Relaxed point defects in Pt9Sc8Ca2 (I4/mmm)

Each is one defect in a periodic cell, named by the atoms that it adds and removes. Nearby atoms may have rearranged, and its site needn't be the most stable one. Unless it was free, the lattice is the bulk crystal's, which may come from another functional.

One interstitial He atom (Ca10HePt45Sc40), relaxed in r2SCAN with the lattice free:
96
Lattice="6.6476 3.3238 0 9.9714 -3.3238 0 -24.9285 8.3095 -32.9539" pbc="T T T"
Pt -14.958 8.309 -32.947
Pt -11.63 8.305 -32.947
Sc -16.617 6.645 -31.333
Sc -13.295 6.644 -31.332
Sc -9.969 6.645 -31.335
Sc -16.619 9.969 -31.335
Sc -13.293 9.969 -31.332
Pt -11.632 4.983 -29.701
Pt -18.275 8.308 -29.703
Pt -14.954 8.307 -29.695
Pt -11.634 8.306 -29.695
Pt -8.312 8.306 -29.703
Sc -19.94 6.646 -28.097
Sc -16.617 6.645 -28.097
Sc -13.295 6.644 -28.097
Sc -9.968 6.645 -28.098
Sc -6.648 6.645 -28.098
Pt -11.632 4.983 -26.486
Pt -8.309 4.982 -26.476
Pt -14.957 8.308 -26.483
Pt -11.631 8.305 -26.483
Pt -8.307 8.307 -26.476
Sc -16.617 6.645 -24.87
Sc -13.294 6.644 -24.872
Sc -9.969 6.645 -24.873
Sc -6.647 6.645 -24.873
Sc -3.322 6.645 -24.872
Pt -11.632 4.983 -23.318
Pt -8.305 4.984 -23.297
Pt -4.983 4.98 -23.314
Pt -11.633 8.31 -23.314
Pt -8.311 8.306 -23.297
Sc -9.964 3.326 -21.636
Sc -6.646 3.321 -21.626
Sc -13.299 6.64 -21.636
Sc -9.971 6.649 -21.643
Sc -6.645 6.64 -21.643
Pt -11.632 4.983 -20.189
Pt -8.309 5.001 -20.151
Pt -4.972 4.98 -20.179
Pt -1.672 4.986 -20.179
Pt -8.307 8.289 -20.151
Ca -0.058 3.318 -18.305
Ca -6.586 6.648 -18.305
Ca -6.646 3.321 -18.247
Ca -3.337 3.326 -18.243
Ca -3.307 6.64 -18.243
He 1.663 3.321 -16.479
Ca -4.987 1.719 -14.654
Ca -1.66 1.659 -14.712
Ca -8.305 4.923 -14.654
Ca -4.979 4.998 -14.716
Ca -1.666 4.968 -14.716
Pt -6.646 3.321 -12.77
Pt -3.319 3.333 -12.78
Pt 0.02 3.322 -12.808
Pt 3.307 3.32 -12.808
Pt 6.646 3.309 -12.78
Sc -4.98 1.66 -11.316
Sc -1.66 1.659 -11.333
Sc 1.659 1.658 -11.316
Sc 4.983 1.665 -11.323
Sc -1.656 4.978 -11.323
Pt 0.003 3.318 -9.662
Pt 3.324 3.324 -9.662
Pt 3.325 -0.003 -9.641
Pt -3.319 3.322 -9.645
Pt 6.646 3.32 -9.645
Sc -1.66 1.659 -8.089
Sc 1.663 1.66 -8.086
Sc 4.987 1.66 -8.087
Sc 8.311 1.659 -8.087
Sc 1.664 4.982 -8.086
Pt 3.325 -0.003 -6.473
Pt 6.648 -0.004 -6.476
Pt 0.001 3.322 -6.483
Pt 3.326 3.32 -6.483
Pt 6.651 3.322 -6.476
Sc -1.66 1.659 -4.862
Sc 1.664 1.661 -4.861
Sc 4.986 1.66 -4.862
Sc 8.312 1.658 -4.862
Sc 11.635 1.658 -4.861
Pt 3.325 -0.003 -3.258
Pt 6.649 -0.001 -3.264
Pt 9.974 -0.007 -3.256
Pt 3.324 3.325 -3.256
Pt 6.65 3.319 -3.264
Sc 8.311 -1.665 -1.626
Sc 1.664 1.66 -1.624
Sc 4.987 1.66 -1.627
Sc 8.312 1.658 -1.627
Sc 11.635 1.658 -1.624
Pt 0.003 -0.001 -0.011
Pt 3.325 -0.003 -0.003
Pt 6.647 -0.005 -0.011
